Relaxed structures: P63/mmc Mg(0001) on P63/mmc CaIn2P2(0001)

7 cells of Mg(0001) on 4 of CaIn2P2(0001), with [41-50] along [11-20]; the film is strained by −2.9% and −2.9% in the plane and +1.4% along its normal. The learned potential PET-MAD placed the film on the substrate, for up to three pairs of terminations. DFT then relaxed up to 6 Å on each side of the interface, with the rest of the substrate held and the rest of the film rigid, and the same atoms of each slab alone.

The interface (Ca12In24Mg35P24), relaxed in r2SCAN+rVV10:
95
Lattice="8.0712 0 0 -4.0356 6.9899 0 0 0 50.4" pbc="T T F"
In 2.017 1.164 6.926
In 6.053 1.164 6.926
In 0 4.659 6.926
In 4.035 4.659 6.926
P 0.001 2.332 8.182
P 4.036 2.332 8.182
P -2.017 5.827 8.182
P 2.019 5.827 8.182
Ca 0.002 0.003 9.91
Ca 4.037 0.003 9.91
Ca -2.016 3.498 9.91
Ca 2.019 3.498 9.91
P 2.018 1.165 11.727
P 6.053 1.165 11.727
P 0 4.66 11.727
P 4.036 4.66 11.727
In 0 2.33 12.904
In 4.036 2.33 12.904
In -2.018 5.825 12.904
In 2.018 5.825 12.904
In 0 2.33 15.684
In 4.036 2.33 15.684
In -2.018 5.825 15.684
In 2.018 5.825 15.684
P 2.018 1.165 16.86
P 6.053 1.165 16.86
P 0 4.66 16.86
P 4.036 4.66 16.86
Ca 0 0 18.649
Ca 4.036 0 18.649
Ca -2.018 3.495 18.649
Ca 2.018 3.495 18.649
P 0 2.33 20.438
P 4.036 2.33 20.438
P -2.018 5.825 20.438
P 2.018 5.825 20.438
In 2.018 1.165 21.615
In 6.053 1.165 21.615
In 0 4.66 21.615
In 4.036 4.66 21.615
In 2.018 1.165 24.395
In 6.053 1.165 24.395
In 0 4.66 24.395
In 4.036 4.66 24.395
P 0 2.33 25.571
P 4.036 2.33 25.571
P -2.018 5.825 25.571
P 2.018 5.825 25.571
Ca 0.003 0.003 27.345
Ca 4.034 0.001 27.348
Ca 2.012 3.503 27.348
Ca 6.051 3.49 27.35
P 2.015 1.19 29.126
P 6.062 1.152 29.135
P -0.028 4.661 29.145
P 4.033 4.666 29.15
In 4.062 2.325 30.345
In -2.032 5.871 30.347
In 0.001 2.326 30.353
In 1.996 5.799 30.355
Mg 4.09 4.618 32.645
Mg 0.658 0.626 32.951
Mg 6.397 2.604 32.977
Mg 1.213 3.631 32.952
Mg 3.531 1.645 33.099
Mg -1.107 5.617 33.091
Mg 1.79 6.612 33.106
Mg 2.342 0.293 35.622
Mg 5.243 1.305 35.64
Mg 0.044 2.291 35.593
Mg 2.923 3.318 35.584
Mg -2.287 4.273 35.55
Mg 0.614 5.273 35.639
Mg 3.537 6.276 35.566
Mg 0.637 0.633 38.185
Mg 3.52 1.632 38.185
Mg 6.402 2.63 38.185
Mg 1.214 3.629 38.185
Mg 4.096 4.627 38.185
Mg -1.092 5.626 38.185
Mg 1.79 6.625 38.185
Mg 2.369 0.299 40.813
Mg 5.252 1.298 40.813
Mg 0.063 2.296 40.813
Mg 2.946 3.295 40.813
Mg -2.243 4.293 40.813
Mg 0.64 5.292 40.813
Mg 3.523 6.29 40.813
Mg 0.638 0.633 43.465
Mg 3.52 1.632 43.465
Mg 6.403 2.631 43.465
Mg 1.214 3.629 43.465
Mg 4.097 4.628 43.465
Mg -1.092 5.626 43.465
Mg 1.791 6.625 43.465

The strained slab of P63/mmc Mg(0001) alone (Mg35), relaxed in r2SCAN+rVV10:
35
Lattice="8.0712 0 0 -4.0356 6.9899 0 0 0 24" pbc="T T F"
Mg 0.634 0.627 6.723
Mg 3.516 1.627 6.733
Mg 6.399 2.625 6.724
Mg 1.21 3.623 6.725
Mg 4.093 4.622 6.727
Mg -1.095 5.62 6.73
Mg 1.787 6.619 6.732
Mg 2.367 0.297 9.381
Mg 5.25 1.295 9.381
Mg 0.06 2.293 9.374
Mg 2.942 3.293 9.376
Mg -2.247 4.29 9.375
Mg 0.636 5.29 9.381
Mg 3.52 6.288 9.376
Mg 0.636 0.628 11.998
Mg 3.518 1.627 11.998
Mg 6.401 2.626 11.998
Mg 1.212 3.624 11.998
Mg 4.095 4.623 11.998
Mg -1.094 5.621 11.998
Mg 1.789 6.62 11.998
Mg 2.368 0.294 14.626
Mg 5.251 1.293 14.626
Mg 0.062 2.292 14.626
Mg 2.945 3.29 14.626
Mg -2.244 4.289 14.626
Mg 0.639 5.287 14.626
Mg 3.521 6.286 14.626
Mg 0.637 0.629 17.277
Mg 3.519 1.627 17.277
Mg 6.402 2.626 17.277
Mg 1.213 3.624 17.277
Mg 4.096 4.623 17.277
Mg -1.093 5.622 17.277
Mg 1.79 6.62 17.277
